Relaxed structures: TiSi2 on AlGaSb2(110)

The contact is strained to fit the semiconductor's face, in one or more orientations, and the learned potential PET-MAD chose the terminations. DFT then relaxed each cell, with the semiconductor's middle held.

A periodic cell with two interfaces (Al29Ga25Sb52Si72Ti37), relaxed in r2SCAN:
215
Lattice="4.3582 6.1521 0 -13.0747 6.1521 0 -4.9759 3.5869 42.3978" pbc="T T T"
Sb -2.179 1.532 1.09
Ga -8.716 6.152 1.09
Ga -4.358 6.152 1.09
Ga 0 6.152 1.09
Sb -10.896 7.684 1.09
Sb -6.537 7.684 1.09
Sb -2.179 7.684 1.09
Ga -8.716 12.304 1.09
Al -2.179 3.076 3.269
Sb -8.717 4.62 3.269
Sb -4.358 4.62 3.269
Sb 0 4.62 3.269
Al -10.896 9.228 3.269
Al -6.537 9.228 3.269
Al -2.179 9.228 3.269
Sb -8.716 10.772 3.269
Sb -2.179 1.532 5.448
Ga -8.716 6.152 5.448
Ga -4.358 6.152 5.448
Ga 0 6.152 5.448
Sb -10.896 7.684 5.448
Sb -6.537 7.684 5.448
Sb -2.179 7.684 5.448
Ga -8.716 12.304 5.448
Sb -8.745 4.531 7.518
Sb 0.032 4.622 7.593
Al -10.876 9.24 7.594
Al -6.574 9.175 7.636
Al -2.156 9.233 7.647
Sb -8.71 10.773 7.607
Al -2.146 3.063 7.703
Sb -4.326 4.627 7.662
Ga -8.865 6.045 9.641
Ga 0.08 6.301 9.62
Ga -8.729 12.461 9.651
Ga -4.352 6.186 9.846
Sb -6.661 7.551 9.761
Sb -10.884 7.782 9.819
Sb -2.143 7.733 9.878
Sb -2.143 1.712 10.063
Sb -4.408 10.235 11.565
Sb 0.149 4.851 11.832
Al -6.812 8.97 12.005
Sb -8.741 10.986 11.988
Sb -4.812 4.8 12.219
Ti -10.815 9.13 12.272
Al -1.339 8.396 12.402
Al -0.569 2.331 12.499
Al -9.472 6.559 12.51
Si -7.533 7.38 13.948
Ti -3.253 2.596 14.023
Ti -7.481 4.655 13.978
Ti -11.901 6.776 14.031
Si -3.238 8.064 14.013
Si 1.184 6.041 14.057
Si -3.178 5.32 14.182
Si -7.43 10.336 14.274
Si -11.984 9.433 14.364
Si -1.237 4.002 14.617
Si -5.567 6.184 14.615
Ti -1.136 6.731 14.612
Si -9.842 8.177 14.578
Ti -5.501 8.837 14.589
Si -9.82 5.373 14.721
Si -14.304 7.31 14.685
Ti -9.854 10.827 14.705
Si -5.592 3.202 14.877
Si -3.786 4.05 16.28
Si -8.131 6.092 16.337
Ti -3.816 6.735 16.286
Si -12.522 8.12 16.34
Ti -8.158 8.798 16.27
Si -3.805 9.473 16.34
Ti -12.557 10.855 16.322
Si 0.509 7.414 16.394
Si -8.184 11.547 16.431
Ti -1.806 2.624 16.936
Ti -6.137 4.699 16.928
Ti -10.482 6.759 16.918
Si -6.126 10.187 16.882
Si -10.518 12.222 16.925
Si -1.804 5.371 16.979
Si -6.138 7.435 16.954
Si -1.8 8.117 16.954
Si -10.514 9.459 16.971
Ti -4.429 2.653 18.649
Ti -8.784 4.708 18.633
Si -0.059 6.091 18.642
Ti -13.158 6.758 18.647
Si -4.413 8.144 18.613
Si -8.782 10.194 18.633
Si -4.439 5.372 18.674
Si -8.798 7.44 18.664
Si -13.169 9.482 18.683
Si -2.404 4.039 19.221
Si -6.75 6.101 19.193
Si -11.123 8.137 19.215
Ti -6.757 8.819 19.224
Ti -2.412 6.746 19.264
Si -2.416 9.479 19.267
Ti -11.126 10.854 19.261
Si -6.772 11.542 19.269
Si -11.14 13.581 19.291
Si -5.033 4.062 20.911
Ti -0.692 4.736 20.933
Si -9.399 6.111 20.9
Ti -5.047 6.787 20.922
Si -13.759 8.164 20.927
Ti -9.41 8.847 20.928
Si -0.696 7.443 20.979
Si -5.053 9.499 20.972
Si -9.421 11.55 20.986
Ti -7.377 4.747 21.521
Ti -11.745 6.786 21.537
Si -7.39 7.457 21.535
Si -3.012 8.155 21.508
Si -7.368 10.216 21.502
Si -11.734 12.257 21.527
Ti -3.029 2.678 21.568
Si -3.036 5.403 21.572
Si -11.756 9.507 21.56
Si -1.311 6.117 23.242
Si -10.022 7.496 23.235
Si -5.665 8.162 23.202
Ti -1.296 8.858 23.226
Si -10.035 10.219 23.23
Si -5.666 5.382 23.291
Si -14.376 9.528 23.279
Ti -5.674 10.9 23.254
Ti -10.037 12.941 23.265
Si -7.961 6.137 23.716
Si -3.619 4.072 23.796
Si -12.338 8.161 23.8
Si -3.639 9.518 23.801
Si -8.041 11.552 23.838
Ti -3.649 6.8 23.906
Si 0.676 7.432 23.921
Ti -8.002 8.872 23.89
Ti -12.357 10.902 23.937
Si -10.683 6.244 25.388
Si -14.958 8.235 25.408
Si -6.285 4.087 25.507
Ti -6.283 6.77 25.549
Si -1.896 7.514 25.537
Ti -1.944 4.756 25.594
Ti -10.638 8.849 25.565
Si -6.286 9.485 25.568
Si -10.635 11.514 25.646
Si -8.66 7.344 25.88
Si -4.233 8.324 26.022
Ti -4.316 10.935 25.981
Si -4.279 5.342 26.101
Si -12.989 9.484 26.122
Si -12.993 12.35 26.114
Ti -8.652 12.958 26.093
Ti 0.165 8.853 26.165
Si -8.569 10.335 26.154
Al -6.657 11.315 27.597
Al -11.182 12.993 27.717
Al -14.888 9.38 27.882
Al -2.407 6.067 28.009
Al -7.791 6.207 28.09
Sb -5.094 6.979 28.177
Sb -9.203 8.652 28.233
Ga -3.667 9.608 28.175
Sb -12.128 8.059 28.345
Sb -1.259 8.49 28.517
Sb -11.542 11.581 30.163
Ga -13.559 9.735 30.266
Sb -6.972 11.23 30.319
Ga -4.862 9.606 30.447
Sb -2.764 5.037 30.484
Ga -9.352 10.095 30.518
Sb -7.217 5.29 30.621
Ga -5.053 3.715 30.676
Al -11.434 6.694 32.5
Sb -13.6 8.245 32.5
Al -11.476 12.91 32.501
Al -2.754 6.645 32.634
Sb -9.365 8.37 32.574
Al -7.189 6.852 32.72
Sb -4.911 8.193 32.663
Sb -0.616 8.227 32.715
Ga -13.634 9.729 34.741
Sb -11.5 11.343 34.712
Sb -7.132 11.31 34.719
Ga -4.97 3.624 34.832
Sb -2.759 5.092 34.788
Sb -7.153 5.156 34.784
Ga -9.343 9.804 34.802
Ga -4.96 9.771 34.795
Al -11.513 6.663 36.95
Al -7.155 6.663 36.95
Al -2.797 6.663 36.95
Sb -13.692 8.207 36.95
Sb -9.334 8.207 36.95
Sb -4.976 8.207 36.95
Al -11.513 12.815 36.95
Sb -13.692 14.359 36.95
Ga -4.976 3.587 39.129
Sb -7.155 5.119 39.129
Ga -13.692 9.739 39.129
Ga -9.334 9.739 39.129
Ga -4.976 9.739 39.129
Sb -15.872 11.271 39.129
Sb -11.513 11.271 39.129
Sb -7.155 11.271 39.129
Al -11.513 6.663 41.308
Al -7.155 6.663 41.308
Al -2.797 6.663 41.308
Sb -13.692 8.207 41.308
Sb -9.334 8.207 41.308
Sb -4.976 8.207 41.308
Al -11.513 12.815 41.308
Sb -13.692 14.359 41.308

A periodic cell with two interfaces (Al24Ga27Sb48Si56Ti31), relaxed in r2SCAN:
186
Lattice="-8.7165 0 0 -4.3582 -12.3042 0 -4.6853 -2.0244 38.377" pbc="T T T"
Ga -13.075 -12.304 1.09
Ga -8.716 -12.304 1.09
Sb -10.896 -10.772 1.09
Sb -6.537 -10.772 1.09
Ga -8.716 -6.152 1.09
Ga -4.358 -6.152 1.09
Sb -6.537 -4.62 1.09
Sb -2.179 -4.62 1.09
Al -10.896 -9.228 3.269
Al -6.537 -9.228 3.269
Sb -8.716 -7.684 3.269
Sb -4.358 -7.684 3.269
Al -6.537 -3.076 3.269
Al -2.179 -3.076 3.269
Sb -8.716 -1.532 3.269
Sb -4.358 -1.532 3.269
Ga -13.075 -12.304 5.448
Ga -8.716 -12.304 5.448
Sb -10.896 -10.772 5.448
Sb -6.537 -10.772 5.448
Ga -8.716 -6.152 5.448
Ga -4.358 -6.152 5.448
Sb -10.896 -4.62 5.448
Sb -6.537 -4.62 5.448
Sb -4.363 -7.78 7.483
Al -10.89 -9.249 7.617
Al -6.625 -9.156 7.553
Sb -8.787 -7.628 7.62
Sb -8.72 -1.566 7.645
Sb -4.328 -1.588 7.614
Al -6.524 -3.109 7.691
Al -2.149 -3.137 7.718
Ga -8.778 -12.131 9.574
Ga -13.16 -12.213 9.715
Sb -6.587 -10.625 9.711
Sb -10.978 -10.7 9.823
Ga -4.209 -6.558 9.752
Ga -8.761 -6.102 9.801
Sb -6.416 -4.76 9.869
Sb -10.753 -4.305 10.202
Ti -4.266 -5.193 11.83
Sb -8.652 -7.82 12.003
Al -9.001 -3.115 12.12
Sb -4.393 -0.67 12.189
Al -6.52 -9.721 12.266
Sb -13.456 -12.781 12.358
Al -11.109 -11.38 12.533
Al -6.646 -4.175 12.518
Sb -4.514 -7.961 12.638
Ga -10.928 -6.555 12.748
Si -4.515 -3.107 13.334
Si -8.844 -10.395 13.391
Si -8.723 -5.322 13.426
Ti -10.945 -9.102 14.018
Ti -6.669 -6.689 14.007
Ti -10.997 -4.271 14.001
Ti -6.681 -1.725 13.951
Ti -6.763 -11.658 14.067
Si -4.51 -5.433 14.643
Si -13.207 -10.417 14.674
Si -8.842 -2.954 14.766
Si -8.795 -7.932 14.948
Si -8.882 -12.875 14.966
Si -11.058 -11.62 15.214
Si -6.649 -9.164 15.199
Si -2.307 -1.792 15.221
Si -11.024 -6.692 15.295
Si -6.652 -4.22 15.292
Ti -4.49 -7.939 15.9
Ti -13.228 -12.836 15.981
Ti -8.829 -10.393 15.99
Ti -8.814 -5.459 16.012
Ti -4.495 -2.998 15.983
Si -11.036 -9.148 16.743
Si -11.02 -4.226 16.74
Si -6.686 -1.757 16.737
Si -6.656 -11.605 16.783
Si -6.628 -6.715 16.756
Si -13.209 -10.37 17.283
Si -4.479 -5.468 17.327
Si -8.838 -3 17.321
Si -8.84 -12.853 17.437
Si -8.83 -7.931 17.426
Ti -11.032 -11.609 18.037
Ti -11.002 -1.772 18.035
Ti -6.657 -9.161 18.099
Ti -11.023 -6.697 18.054
Ti -6.663 -4.241 18.067
Si -13.202 -12.841 18.794
Si -8.842 -10.385 18.797
Si -13.193 -7.934 18.773
Si -8.834 -5.466 18.779
Si -4.483 -3.004 18.757
Si -6.666 -11.607 19.425
Si -11.016 -9.16 19.421
Si -6.658 -6.701 19.427
Si -11.009 -4.236 19.401
Si -6.664 -1.777 19.41
Ti -8.841 -12.844 20.139
Ti -13.204 -10.384 20.145
Ti -8.832 -7.931 20.149
Ti -4.486 -5.46 20.121
Ti -8.84 -3 20.108
Si -11.018 -11.625 20.804
Si -11.015 -6.695 20.786
Si -11.018 -1.768 20.787
Si -6.665 -9.163 20.942
Si -6.658 -4.236 20.866
Si -13.217 -12.84 21.439
Si -8.849 -10.395 21.447
Si -8.828 -5.479 21.433
Si -4.479 -2.987 21.386
Si -13.208 -7.938 21.455
Ti -6.672 -11.588 22.234
Ti -6.674 -6.712 22.24
Ti -11.002 -4.235 22.187
Ti -6.671 -1.775 22.245
Ti -11.01 -9.174 22.254
Si -8.84 -12.83 22.918
Si -4.483 -5.484 22.905
Si -8.855 -2.997 22.905
Si -13.238 -10.38 23.006
Si -8.829 -7.924 22.992
Si -11.091 -11.651 23.328
Si -10.981 -6.695 23.273
Si -10.999 -1.722 23.304
Si -6.683 -4.292 23.396
Si -6.677 -9.139 23.526
Ti -4.423 -2.992 24.068
Ti -8.966 -10.392 24.19
Ti -13.161 -7.809 24.217
Ti -8.859 -5.474 24.202
Ti -13.222 -12.88 24.266
Si -10.921 -4.163 24.804
Si -11.208 -9.327 24.856
Si -6.892 -2.239 24.858
Ga -4.703 -5.135 25.453
Sb -6.838 -11.39 25.847
Ga -11.1 -1.756 25.783
Ga -8.924 -3.068 25.947
Sb -10.959 -11.924 26.073
Ga -13.741 -9.349 26.146
Ga -8.862 -8.552 26.099
Sb -6.849 -6.614 26.098
Sb -11.042 -6.61 26.167
Ga -4.871 -2.127 26.463
Al -6.866 -5.298 28.486
Al -11.249 -5.099 28.516
Sb -8.988 -3.683 28.533
Al -6.936 -11.182 28.572
Sb -9.038 -9.539 28.64
Al -11.192 -11.096 28.655
Sb -4.783 -3.594 28.657
Sb -13.439 -9.729 28.761
Sb -15.607 -12.818 30.698
Sb -11.219 -12.805 30.715
Sb -11.234 -6.597 30.737
Ga -9.05 -2.041 30.694
Ga -13.393 -8.112 30.825
Ga -9.05 -8.103 30.822
Sb -6.855 -6.64 30.778
Ga -4.698 -2.027 30.794
Al -15.581 -11.253 32.929
Al -11.223 -11.253 32.929
Sb -13.402 -9.708 32.929
Sb -9.044 -9.708 32.929
Al -11.223 -5.1 32.929
Al -6.864 -5.1 32.929
Sb -9.044 -3.556 32.929
Sb -4.685 -3.556 32.929
Sb -15.581 -12.797 35.108
Sb -11.223 -12.797 35.108
Ga -13.402 -8.176 35.108
Ga -9.044 -8.176 35.108
Sb -11.223 -6.645 35.108
Sb -6.864 -6.645 35.108
Ga -9.044 -2.024 35.108
Ga -4.685 -2.024 35.108
Al -15.581 -11.253 37.287
Al -11.223 -11.253 37.287
Sb -13.402 -9.708 37.287
Sb -9.044 -9.708 37.287
Al -11.223 -5.1 37.287
Al -6.864 -5.1 37.287
Sb -13.402 -3.556 37.287
Sb -9.044 -3.556 37.287

A periodic cell with two interfaces (Al24Ga23Sb48Si63Ti39), relaxed in r2SCAN:
197
Lattice="-4.3582 6.1521 0 -13.0747 -6.1521 0 4.3851 -0.39 39.1451" pbc="T T T"
Sb -10.896 -4.62 1.09
Ga -13.075 0 1.09
Ga -8.717 0 1.09
Ga -4.358 0 1.09
Ga 0 0 1.09
Sb -10.896 1.532 1.09
Sb -6.537 1.532 1.09
Sb -2.179 1.532 1.09
Al -10.896 -3.076 3.269
Al -6.537 -3.076 3.269
Sb -13.075 -1.532 3.269
Sb -8.716 -1.532 3.269
Sb -4.358 -1.532 3.269
Al -6.537 3.076 3.269
Al -2.179 3.076 3.269
Sb -4.358 4.62 3.269
Sb -10.896 -4.62 5.448
Ga -13.075 0 5.448
Ga -8.717 0 5.448
Ga -4.358 0 5.448
Ga 0 0 5.448
Sb -10.896 1.532 5.448
Sb -6.537 1.532 5.448
Sb -2.179 1.532 5.448
Al -10.861 -3.028 7.617
Sb -13.113 -1.579 7.564
Sb -8.645 -1.568 7.567
Sb -4.371 -1.538 7.64
Al -6.556 3.073 7.64
Sb -4.342 4.575 7.572
Al -6.496 -3.151 7.685
Al -2.197 3.013 7.676
Ga 0.017 0.184 9.525
Ga -13.249 -0.058 9.668
Ga -8.57 -0.067 9.733
Ga -4.422 0.002 9.819
Sb -10.864 1.323 9.836
Sb -10.96 -4.349 9.934
Sb -2.227 1.538 9.919
Sb -6.517 1.669 9.899
Sb -8.43 -1.893 11.653
Ti -8.592 -4.655 11.876
Sb -4.631 5.099 11.968
Sb -14.222 -1.043 12.059
Sb -4.842 -1.212 12.223
Al -10.885 -2.771 12.419
Ga -1.163 1.505 12.506
Al -6.189 2.705 12.466
Al -10.176 1.223 12.628
Si -11.906 -0.563 13.339
Al -3.422 2.854 13.289
Si -7.731 1.026 13.527
Ti -11.33 -5.099 13.572
Ti -6.815 -2.714 13.713
Ti -2.566 -0.935 13.714
Ti -13.414 -2.827 14.131
Ti -9.299 -0.905 14.207
Ti -5.042 0.915 14.199
Si -8.529 3.14 14.34
Si -8.645 -4.758 14.358
Si -4.047 5.181 14.554
Si -2.331 1.203 14.943
Si -10.879 -2.928 15.02
Si -14.712 -0.883 15.14
Si -6.007 3.164 15.127
Si -6.71 -0.813 15.21
Si -10.355 1.224 15.21
Si 0.354 1.246 15.697
Si -8.346 -2.838 15.778
Si -3.964 -0.862 15.794
Ti -12.061 -0.808 15.926
Ti -3.316 3.25 15.984
Ti -7.727 1.239 16.068
Ti -10.012 -4.916 16.525
Ti -1.312 -0.823 16.51
Ti -5.65 -2.844 16.586
Si -0.622 3.293 16.715
Si -9.364 -0.788 16.779
Si -5.007 1.216 16.762
Si -11.687 1.256 17.344
Si -2.951 5.359 17.315
Si -7.306 3.329 17.363
Si -11.106 -2.853 17.506
Si -2.426 1.24 17.499
Si -6.78 -0.802 17.628
Si -13.44 -0.78 18.079
Si -4.734 3.318 18.102
Si -9.102 1.277 18.167
Ti -8.414 -2.822 18.332
Ti -4.091 -0.775 18.342
Ti 0.285 1.275 18.27
Ti -10.761 -0.766 18.919
Ti -2.032 3.338 18.872
Ti -6.394 1.301 18.95
Si -10.071 -4.861 19.082
Si -5.719 -2.801 19.142
Si -1.376 -0.76 19.084
Si -12.403 -2.803 19.686
Si -8.075 -0.747 19.749
Si -3.687 1.313 19.697
Si -3.132 5.401 19.824
Si -11.835 1.308 19.863
Si -7.506 3.372 19.879
Si -1.116 1.32 20.422
Si -9.832 -2.784 20.45
Si -5.469 -0.716 20.529
Ti -13.51 -0.737 20.63
Ti -9.135 1.329 20.695
Ti -4.813 3.372 20.652
Ti -11.48 -4.815 21.203
Ti -7.13 -2.757 21.252
Ti -2.762 -0.701 21.269
Si -2.104 3.394 21.436
Si -10.81 -0.711 21.474
Si -6.462 1.35 21.514
Si -8.793 -4.808 22.004
Si -0.051 -0.679 21.976
Si -4.427 -2.723 22.075
Si -12.585 -2.737 22.191
Si -3.865 1.374 22.229
Si -8.179 -0.679 22.302
Si -10.525 1.402 22.776
Si -6.199 3.465 22.825
Si -1.845 5.487 22.751
Ti -9.876 -2.748 22.999
Ti -1.156 1.377 22.978
Ti -5.536 -0.683 23.122
Ti -3.515 3.467 23.625
Si -11.557 -4.709 23.748
Si -7.294 -2.736 23.742
Ti -12.174 -0.713 23.674
Ti -7.823 1.405 23.677
Si -2.798 -0.611 23.884
Si -1.024 3.451 24.335
Si -8.916 -4.766 24.45
Si -9.522 -0.691 24.418
Si -0.267 -0.574 24.434
Si -5.123 1.446 24.388
Si -4.402 -2.625 24.555
Si -2.655 1.557 25.132
Ti -10.625 1.44 25.235
Si -11.052 -2.79 25.254
Ti -1.981 5.634 25.279
Ti -6.236 3.531 25.377
Si -6.328 -1.716 25.669
Ti 0.111 1.565 25.834
Ti -8.507 -2.874 26.02
Si -12.924 -1.731 26.142
Ti -4.194 -0.497 26.09
Ga 0.185 -1.185 26.698
Ga -8.794 -0.177 26.764
Ti -4.476 -3.443 26.94
Ti -2.023 3.481 26.906
Sb -6.407 1.264 27.118
Sb -10.435 -4.697 27.164
Sb -1.964 0.612 27.549
Sb -11.359 1.067 27.72
Sb -4.305 -1.665 29.106
Sb -8.742 -1.74 29.22
Sb -0.04 4.237 29.214
Sb -4.253 4.071 29.318
Al -10.887 -3.347 29.409
Al -6.587 2.749 29.357
Al -6.502 -3.239 29.506
Al -2.072 2.518 29.569
Ga 0.13 -0.461 31.474
Ga -13.086 -0.425 31.47
Ga -4.395 -0.386 31.508
Ga -8.73 -0.334 31.509
Sb -6.553 1.177 31.514
Sb 2.222 1.166 31.51
Sb -6.556 -4.971 31.554
Sb -2.12 0.976 31.642
Al -10.869 -3.466 33.697
Al -6.51 -3.466 33.697
Sb -8.69 -1.922 33.697
Sb -4.331 -1.922 33.697
Sb 0.027 -1.922 33.697
Al -6.51 2.686 33.697
Al -2.152 2.686 33.697
Sb 0.027 4.23 33.697
Sb -6.51 -5.01 35.876
Ga -13.048 -0.39 35.876
Ga -8.69 -0.39 35.876
Ga -4.331 -0.39 35.876
Ga 0.027 -0.39 35.876
Sb -6.51 1.142 35.876
Sb -2.152 1.142 35.876
Sb 2.206 1.142 35.876
Al -10.869 -3.466 38.056
Al -6.51 -3.466 38.056
Sb -8.69 -1.922 38.056
Sb -4.331 -1.922 38.056
Sb 0.027 -1.922 38.056
Al -6.51 2.686 38.056
Al -2.152 2.686 38.056
Sb 0.027 4.23 38.056

A periodic cell with two interfaces (Al26Ga24Sb48Si56Ti30), relaxed in r2SCAN:
184
Lattice="-8.7165 0 0 -4.3582 -12.3042 0 4.0168 -0.1981 38.209" pbc="T T T"
Ga -8.716 -12.304 1.09
Ga -4.358 -12.304 1.09
Sb -10.896 -10.772 1.09
Sb -6.537 -10.772 1.09
Ga -8.716 -6.152 1.09
Ga -4.358 -6.152 1.09
Sb -6.537 -4.62 1.09
Sb -2.179 -4.62 1.09
Al -10.896 -9.228 3.269
Al -6.537 -9.228 3.269
Sb -8.716 -7.684 3.269
Sb -4.358 -7.684 3.269
Al -6.537 -3.076 3.269
Al -2.179 -3.076 3.269
Sb -8.716 -1.532 3.269
Sb -4.358 -1.532 3.269
Ga -8.716 -12.304 5.448
Ga -4.358 -12.304 5.448
Sb -10.896 -10.772 5.448
Sb -6.537 -10.772 5.448
Ga -8.716 -6.152 5.448
Ga -4.358 -6.152 5.448
Sb -6.537 -4.62 5.448
Sb -2.179 -4.62 5.448
Al -10.927 -9.159 7.584
Al -6.493 -9.232 7.632
Sb -8.675 -7.719 7.567
Sb -4.393 -7.63 7.646
Sb -0.011 -1.592 7.591
Sb -4.352 -1.533 7.638
Al -6.525 -3.127 7.701
Al -2.201 -3.12 7.654
Ga -8.594 -12.08 9.624
Ga -4.482 -12.276 9.667
Sb -10.936 -10.773 9.686
Ga -8.68 -6.226 9.738
Sb -2.237 -4.834 9.744
Sb -6.476 -10.525 9.971
Ga -4.512 -6.286 9.992
Sb -6.588 -4.536 10.023
Sb -8.708 -7.842 11.948
Al -2.244 -9.464 12.046
Al -6.527 -2.492 12.025
Sb -4.358 -0.916 12.023
Al -1.801 -3.892 12.137
Sb -0.194 -1.213 12.07
Sb -4.492 -7.811 12.318
Al -4.691 -10.776 12.49
Si -8.84 -10.758 13.211
Si -8.893 -5.49 13.243
Si -4.272 -3.696 13.238
Ti -6.742 -9.309 13.597
Ti -11.031 -11.852 13.76
Ti -2.23 -6.95 13.821
Ti -6.631 -4.471 13.884
Ti -2.397 -1.993 13.877
Si -6.637 -11.79 14.444
Si -6.656 -6.913 14.542
Si -2.265 -9.399 14.647
Si -6.653 -2.019 14.58
Si -2.229 -4.488 14.657
Si -4.463 -5.698 14.923
Si -4.462 -10.602 15.034
Si -0.094 -3.223 15.039
Si -8.812 -8.149 15.07
Si -4.483 -0.739 15.085
Ti -4.45 -8.138 15.748
Ti -0.123 -0.758 15.746
Ti -8.84 -10.607 15.811
Ti -4.467 -3.2 15.812
Ti -8.828 -5.704 15.86
Si -11.026 -11.842 16.513
Si -6.632 -9.378 16.474
Si -2.279 -6.943 16.559
Si -6.629 -4.47 16.567
Si -2.281 -1.982 16.575
Si -6.656 -11.822 17.122
Si -6.631 -6.927 17.148
Si -2.281 -9.389 17.198
Si -2.283 -4.461 17.205
Si -6.651 -1.982 17.161
Ti -4.478 -10.603 17.813
Ti -4.458 -5.691 17.837
Ti -0.11 -3.23 17.835
Ti -8.824 -8.137 17.865
Ti -4.463 -0.763 17.853
Si -0.109 -0.762 18.549
Si -8.825 -10.611 18.566
Si -4.474 -8.147 18.576
Si -0.11 -5.683 18.613
Si -4.463 -3.228 18.594
Si -2.3 -11.836 19.201
Si -6.634 -9.376 19.197
Si -2.295 -6.916 19.229
Si -6.645 -4.463 19.225
Si -2.279 -1.997 19.203
Ti -6.639 -11.83 19.936
Ti -2.286 -9.389 19.941
Ti -2.289 -4.457 19.944
Ti -6.642 -1.994 19.925
Ti -6.646 -6.92 19.961
Si -4.467 -10.6 20.645
Si -8.829 -8.151 20.61
Si -4.47 -5.687 20.648
Si -0.097 -3.235 20.64
Si -4.454 -0.769 20.573
Si -4.485 -8.16 21.229
Si -0.1 -0.761 21.159
Si -8.821 -10.614 21.267
Si -0.117 -5.684 21.259
Si -4.447 -3.235 21.263
Ti -2.268 -11.836 21.974
Ti -6.663 -9.375 22.001
Ti -2.319 -6.916 22.015
Ti -6.65 -4.472 22.014
Ti -2.267 -2.008 21.999
Si -6.566 -2.012 22.642
Si -2.315 -9.38 22.725
Si -2.283 -4.468 22.734
Si -6.636 -11.827 22.757
Si -6.668 -6.896 22.791
Si -8.846 -8.131 23.144
Si -4.41 -0.753 23.111
Si -4.501 -5.689 23.23
Si -4.481 -10.611 23.309
Si -0.105 -3.255 23.253
Ti -0.081 -0.794 23.802
Ti -4.486 -8.183 23.923
Ti -8.858 -10.597 24.046
Ti -0.095 -5.655 23.997
Ti -4.42 -3.194 24.024
Si -2.324 -11.956 24.63
Si -2.239 -2.034 24.613
Si -6.751 -9.068 24.704
Al -2.266 -6.97 24.724
Al 1.742 -2.275 25.089
Ga -4.546 -0.837 25.722
Sb -2.423 -9.563 25.77
Ga -8.646 -7.718 25.763
Ga -4.629 -6.264 25.891
Sb -2.329 -4.438 25.935
Sb -6.858 -4.762 26.013
Ga -0.674 -0.576 26.241
Sb -7.036 -11.081 26.377
Sb -4.762 -7.736 28.326
Al 1.836 -3.372 28.338
Sb -4.729 -1.753 28.3
Al -2.529 -3.306 28.397
Al -6.881 -9.414 28.496
Al -2.562 -9.237 28.464
Sb -0.291 -7.86 28.465
Sb -0.335 -1.796 28.534
Sb -2.515 -10.955 30.527
Ga -4.703 -0.22 30.529
Sb -6.865 -11.004 30.612
Ga -4.72 -6.376 30.584
Ga -0.308 -6.278 30.612
Sb -6.844 -4.794 30.594
Sb -2.547 -4.838 30.578
Ga -0.32 -0.18 30.626
Al -6.879 -9.426 32.761
Al -2.521 -9.426 32.761
Sb -4.7 -7.882 32.761
Sb -0.341 -7.882 32.761
Al -2.521 -3.274 32.761
Al 1.838 -3.274 32.761
Sb -4.7 -1.73 32.761
Sb -0.341 -1.73 32.761
Sb -6.879 -10.97 34.94
Sb -2.521 -10.97 34.94
Ga -4.7 -6.35 34.94
Ga -0.341 -6.35 34.94
Sb -2.521 -4.818 34.94
Sb 1.838 -4.818 34.94
Ga -4.7 -0.198 34.94
Ga -0.341 -0.198 34.94
Al -6.879 -9.426 37.119
Al -2.521 -9.426 37.119
Sb -4.7 -7.882 37.119
Sb -0.341 -7.882 37.119
Al -2.52 -3.274 37.119
Al 1.838 -3.274 37.119
Sb -4.7 -1.73 37.119
Sb -0.341 -1.73 37.119
